Relaxed structures from a DFT study of the (213) twin boundary in β-Sn

They can include metastable forms and reference structures, such as a clean host or a free molecule. Learned potentials proposed many of the starting structures, and made any amorphous part.

One form of the boundary (Sn64), relaxed in r2SCAN:
64
Lattice="4.4552 0 0 -0.5705 12.569 0 0 0 32.2079" pbc="T T T"
Sn 2.682 11.007 0.043
Sn 0.454 8.978 0.38
Sn 2.591 2.78 1.175
Sn 0.362 0.692 1.379
Sn -0.098 5.06 2.202
Sn 2.101 7.107 2.192
Sn 1.565 11.442 3.04
Sn 3.699 9.412 3.286
Sn 1.244 2.984 4.012
Sn 3.51 1.045 4.846
Sn 3.014 5.171 4.913
Sn 0.562 11.712 5.954
Sn 3.751 9.012 6.241
Sn 1.504 7.117 6.548
Sn 2.195 2.549 7.238
Sn -0.017 4.6 7.534
Sn 2.363 10.808 8.37
Sn 0.607 0.403 8.721
Sn 2.795 6.582 9.276
Sn 0.506 8.682 9.53
Sn 3.327 2.368 10.237
Sn 1.12 4.401 10.563
Sn 3.428 10.559 11.397
Sn 1.785 0.04 11.525
Sn 3.926 6.226 12.364
Sn 1.701 8.272 12.389
Sn 0.037 1.902 13.21
Sn 2.259 3.961 13.508
Sn 0.171 10.144 14.282
Sn 2.378 12.202 14.594
Sn 0.669 5.855 15.357
Sn 2.865 7.947 15.391
Sn 1.202 1.562 16.147
Sn 3.43 3.591 16.484
Sn 1.293 9.789 17.279
Sn 3.523 11.877 17.483
Sn 1.784 5.462 18.296
Sn 3.983 7.509 18.306
Sn 2.32 1.127 19.144
Sn 0.186 3.157 19.39
Sn 2.64 9.585 20.116
Sn 0.374 11.524 20.95
Sn 0.871 7.398 21.017
Sn 3.323 0.857 22.058
Sn 0.134 3.557 22.345
Sn 2.381 5.452 22.652
Sn 1.69 10.02 23.342
Sn 3.902 7.969 23.638
Sn 1.522 1.761 24.474
Sn 3.278 12.166 24.825
Sn 1.09 5.987 25.379
Sn 3.378 3.887 25.634
Sn 0.558 10.201 26.341
Sn 2.765 8.168 26.667
Sn 0.456 2.01 27.501
Sn 2.1 12.529 27.629
Sn 2.183 4.297 28.493
Sn -0.041 6.343 28.468
Sn 3.847 10.667 29.314
Sn 1.626 8.608 29.612
Sn 3.714 2.425 30.386
Sn 1.507 0.367 30.698
Sn 1.019 4.622 31.495
Sn 3.215 6.714 31.461

One form of the boundary (Sn60), relaxed in r2SCAN:
60
Lattice="4.4552 0 0 -0.5705 12.569 0 0 0 30.0633" pbc="T T T"
Sn 1.464 8.376 0.472
Sn 3.689 10.44 0.52
Sn 3.709 2.246 1.266
Sn 1.446 0.222 1.595
Sn 3.007 6.498 2.376
Sn 0.772 4.447 2.777
Sn 2.431 10.851 3.326
Sn 0.276 8.726 3.531
Sn 2.726 2.59 4.253
Sn 0.389 0.386 4.522
Sn 1.787 6.756 5.381
Sn 4.018 4.892 5.928
Sn 3.058 9.39 6.053
Sn 1.193 2.532 6.854
Sn 0.967 11.39 6.895
Sn 3.605 0.72 8.05
Sn 1.88 7.24 8.456
Sn -0.228 9.298 8.899
Sn -0.061 4.956 9.129
Sn 2.221 2.973 9.716
Sn 2.286 11.066 10.443
Sn 0.656 0.593 10.797
Sn 3.064 6.708 11.343
Sn 0.812 8.728 11.858
Sn 3.518 2.479 12.569
Sn 1.261 4.578 12.568
Sn 3.487 10.751 13.319
Sn 1.808 0.246 13.728
Sn -0.262 6.435 14.46
Sn 1.998 8.47 14.765
Sn 2.421 4.193 15.503
Sn 0.196 2.129 15.552
Sn 0.175 10.323 16.298
Sn 2.439 12.347 16.627
Sn 0.877 6.071 17.408
Sn 3.113 8.122 17.808
Sn 1.454 1.718 18.357
Sn 3.609 3.843 18.563
Sn 1.159 9.979 19.285
Sn 3.496 12.183 19.553
Sn 2.098 5.813 20.412
Sn -0.134 7.677 20.96
Sn 0.827 3.179 21.084
Sn 2.918 1.179 21.927
Sn 2.692 10.037 21.885
Sn 0.28 11.849 23.081
Sn 2.004 5.329 23.488
Sn 4.113 3.271 23.93
Sn 3.945 7.613 24.161
Sn 1.664 9.596 24.748
Sn 1.599 1.503 25.475
Sn 3.228 11.976 25.829
Sn 0.821 5.861 26.375
Sn 3.072 3.841 26.889
Sn 2.624 7.991 27.599
Sn 0.367 10.09 27.601
Sn 0.398 1.818 28.35
Sn 2.077 12.323 28.759
Sn 4.146 6.134 29.492
Sn 1.887 4.099 29.797

One form of the boundary (Sn60), relaxed in r2SCAN:
60
Lattice="4.4552 0 0 -0.5705 12.569 0 0 0 30.0635" pbc="T T T"
Sn -0.09 8.414 0.405
Sn 2.135 10.478 0.455
Sn 2.283 2.186 1.192
Sn 0.023 0.151 1.497
Sn 1.522 6.531 2.229
Sn 3.772 4.467 2.639
Sn 3.231 8.763 3.389
Sn 0.974 10.863 3.39
Sn 1.097 2.443 4.099
Sn 3.349 0.423 4.615
Sn 0.37 6.877 5.16
Sn 2.57 4.782 5.514
Sn 1.935 9.258 6.241
Sn -0.347 11.24 6.829
Sn 0.056 3.014 7.058
Sn 2.165 0.956 7.501
Sn 3.319 7.005 7.907
Sn 1.252 5.105 9.062
Sn 0.907 8.816 9.103
Sn 3.344 3.106 9.905
Sn 3.733 11.175 10.032
Sn 2.072 0.472 10.575
Sn 0.103 6.669 11.436
Sn 2.44 8.873 11.704
Sn 0.562 2.44 12.426
Sn 2.717 4.565 12.633
Sn 0.486 10.731 13.18
Sn 3.293 0.212 13.581
Sn 1.161 6.506 14.362
Sn 3.424 8.53 14.691
Sn 3.975 4.155 15.437
Sn 1.75 2.091 15.486
Sn 1.602 10.383 16.224
Sn 3.861 12.418 16.528
Sn 2.362 6.038 17.261
Sn 0.113 8.102 17.67
Sn 2.911 1.706 18.422
Sn 0.653 3.806 18.42
Sn 2.788 10.126 19.131
Sn 0.536 12.146 19.646
Sn 3.514 5.692 20.191
Sn 1.315 7.787 20.546
Sn 1.95 3.311 21.272
Sn 4.231 1.329 21.861
Sn 3.829 9.555 22.09
Sn 1.72 11.613 22.532
Sn 0.565 5.564 22.939
Sn 2.977 3.753 24.135
Sn 2.633 7.464 24.093
Sn 0.541 9.463 24.937
Sn 0.152 1.394 25.063
Sn 1.812 12.097 25.607
Sn 3.782 5.9 26.467
Sn 1.445 3.696 26.736
Sn 3.323 10.129 27.458
Sn 1.168 8.004 27.664
Sn 3.398 1.838 28.212
Sn 0.592 12.357 28.613
Sn 2.724 6.063 29.394
Sn 0.46 4.039 29.723

One form of the boundary (Sn60), relaxed in r2SCAN:
60
Lattice="4.4552 0 0 -0.5705 12.569 0 0 0 30.0634" pbc="T T T"
Sn 1.005 8.763 0.472
Sn 3.203 10.863 0.472
Sn 3.325 2.443 1.183
Sn 1.122 0.423 1.697
Sn 2.599 6.878 2.243
Sn 0.343 4.782 2.597
Sn -0.293 9.259 3.324
Sn 1.881 11.24 3.912
Sn 2.284 3.015 4.141
Sn 4.393 0.956 4.584
Sn 1.092 7.005 4.99
Sn 3.48 5.105 6.145
Sn 3.135 8.816 6.187
Sn 1.116 3.106 6.987
Sn 1.506 11.176 7.113
Sn 4.3 0.472 7.659
Sn 2.331 6.67 8.519
Sn 0.213 8.874 8.787
Sn 2.79 2.442 9.509
Sn 0.489 4.566 9.715
Sn 2.714 10.731 10.264
Sn 1.066 0.213 10.664
Sn 3.388 6.506 11.445
Sn 1.196 8.53 11.774
Sn 1.747 4.155 12.52
Sn 3.977 2.091 12.569
Sn 3.829 10.383 13.307
Sn 1.634 12.418 13.611
Sn 0.134 6.038 14.344
Sn 2.34 8.102 14.753
Sn 0.682 1.706 15.504
Sn 2.88 3.806 15.503
Sn 0.56 10.126 16.215
Sn 2.763 12.146 16.729
Sn 1.286 5.692 17.275
Sn 3.542 7.787 17.629
Sn 4.178 3.31 18.356
Sn 2.004 1.329 18.944
Sn 1.601 9.554 19.173
Sn -0.508 11.613 19.615
Sn 2.793 5.564 20.022
Sn 0.749 3.753 21.219
Sn 0.404 7.464 21.177
Sn 2.769 9.463 22.019
Sn 2.379 1.393 22.145
Sn -0.416 12.097 22.69
Sn 1.553 5.899 23.55
Sn 3.671 3.695 23.819
Sn 1.095 10.128 24.54
Sn 3.396 8.003 24.747
Sn 1.17 1.838 25.296
Sn 2.819 12.356 25.696
Sn 0.497 6.063 26.477
Sn 2.688 4.039 26.806
Sn 2.138 8.414 27.552
Sn -0.093 10.478 27.6
Sn 0.055 2.186 28.339
Sn 2.251 0.151 28.643
Sn 3.75 6.531 29.376
Sn 1.544 4.467 29.785

The cleaved cell (Sn64), relaxed in r2SCAN:
64
Lattice="4.4552 0 0 -0.5705 12.569 0 0 0 45.2079" pbc="T T F"
Sn 3.015 5.257 6.998
Sn 0.79 3.386 7.473
Sn 1.053 11.477 8.204
Sn 3.896 0.891 8.378
Sn 1.804 7.009 9.107
Sn 3.983 9.09 9.25
Sn 4.231 4.895 9.974
Sn 2.181 2.709 10.134
Sn 2.24 10.95 10.971
Sn 0.568 0.428 11.209
Sn 2.745 6.691 12.023
Sn 0.52 8.735 12.132
Sn 3.405 2.302 13.074
Sn 1.158 4.348 13.139
Sn 3.432 10.54 14.027
Sn 1.76 0.036 14.196
Sn 4.007 6.224 14.998
Sn 1.76 8.279 15.109
Sn 0.065 1.924 15.964
Sn 2.272 3.992 16.088
Sn 0.159 10.141 16.931
Sn 2.347 12.197 17.178
Sn 0.694 5.843 18.002
Sn 2.852 7.934 18.022
Sn 1.24 1.539 18.845
Sn 3.45 3.567 19.083
Sn 1.309 9.767 19.963
Sn 3.509 11.847 20.054
Sn 1.816 5.413 20.94
Sn 4.004 7.472 20.921
Sn 2.347 1.104 21.785
Sn 0.187 3.127 22.016
Sn 2.626 9.481 22.807
Sn 0.389 11.453 23.534
Sn 0.905 7.232 23.609
Sn 3.33 0.754 24.678
Sn 0.164 3.454 24.973
Sn 2.407 5.345 25.33
Sn 1.673 9.964 25.995
Sn 3.911 7.908 26.183
Sn 1.569 1.66 27.106
Sn 3.359 12.053 27.414
Sn 1.052 5.933 28.005
Sn 3.371 3.824 28.243
Sn 0.574 10.155 29.117
Sn 2.798 8.122 29.174
Sn 0.491 1.977 30.088
Sn 2.167 12.518 30.18
Sn 2.203 4.248 31.065
Sn -0.043 6.298 31.09
Sn 3.813 10.655 32.024
Sn 1.621 8.608 32.053
Sn 3.7 2.433 33.03
Sn 1.479 0.4 33.224
Sn 3.157 6.728 34.07
Sn 0.955 4.659 34.16
Sn 0.377 9.007 34.986
Sn 2.412 11.191 35.214
Sn 2.719 2.797 35.905
Sn 0.544 0.743 36.123
Sn 4.162 5.252 36.881
Sn 1.981 7.244 36.903
Sn 3.473 9.695 37.673
Sn 1.236 11.564 38.21

The cleaved cell (Sn64), relaxed in r2SCAN:
64
Lattice="4.4552 0 0 -0.5705 12.569 0 0 0 45.2079" pbc="T T F"
Sn 1.94 2.572 7.082
Sn 4.17 4.295 7.948
Sn 2.5 10.66 8.33
Sn 0.863 0.224 8.646
Sn 0.473 8.609 9.328
Sn 2.752 6.528 9.358
Sn 3.228 2.139 9.955
Sn 1.091 4.253 10.681
Sn 3.313 10.521 11.234
Sn 1.099 12.55 11.569
Sn 3.818 6.224 12.231
Sn 1.553 8.315 12.281
Sn -0.005 1.956 13.14
Sn 2.26 3.975 13.612
Sn 0.085 10.157 14.247
Sn 2.322 12.211 14.539
Sn 0.575 5.866 15.35
Sn 2.76 7.941 15.27
Sn 1.144 1.59 16.059
Sn 3.364 3.587 16.535
Sn 1.234 9.813 17.167
Sn 3.48 11.898 17.427
Sn 3.881 7.559 18.197
Sn 1.689 5.505 18.265
Sn 2.266 1.189 19.073
Sn 0.136 3.189 19.424
Sn 2.614 9.683 20.001
Sn 0.831 7.503 20.889
Sn 0.367 11.592 20.904
Sn 3.286 0.908 21.998
Sn 0.072 3.624 22.37
Sn 2.316 5.538 22.522
Sn 1.649 10.111 23.308
Sn 3.855 8.04 23.501
Sn 1.523 1.82 24.415
Sn 3.255 12.254 24.776
Sn 1.058 6.068 25.254
Sn 3.324 3.993 25.603
Sn 0.517 10.247 26.244
Sn 2.731 8.218 26.573
Sn 0.376 2.051 27.436
Sn 2.593 0.004 27.591
Sn -0.077 6.347 28.344
Sn 2.14 4.294 28.472
Sn 3.811 10.718 29.23
Sn 1.601 8.633 29.442
Sn 3.715 2.448 30.347
Sn 1.489 0.403 30.613
Sn 3.229 6.741 31.222
Sn 0.975 4.668 31.5
Sn 2.66 11.025 32.094
Sn 0.449 8.96 32.493
Sn 2.496 2.81 33.393
Sn 0.261 0.68 33.622
Sn 2.074 7.058 34.194
Sn -0.178 5.05 34.432
Sn 1.54 11.376 35.09
Sn 3.693 9.377 35.276
Sn 1.815 3.034 36.388
Sn 3.872 0.875 36.654
Sn 1.877 7.186 37.236
Sn 3.973 4.962 37.396
Sn 0.943 11.851 37.992
Sn -0.25 8.988 38.126
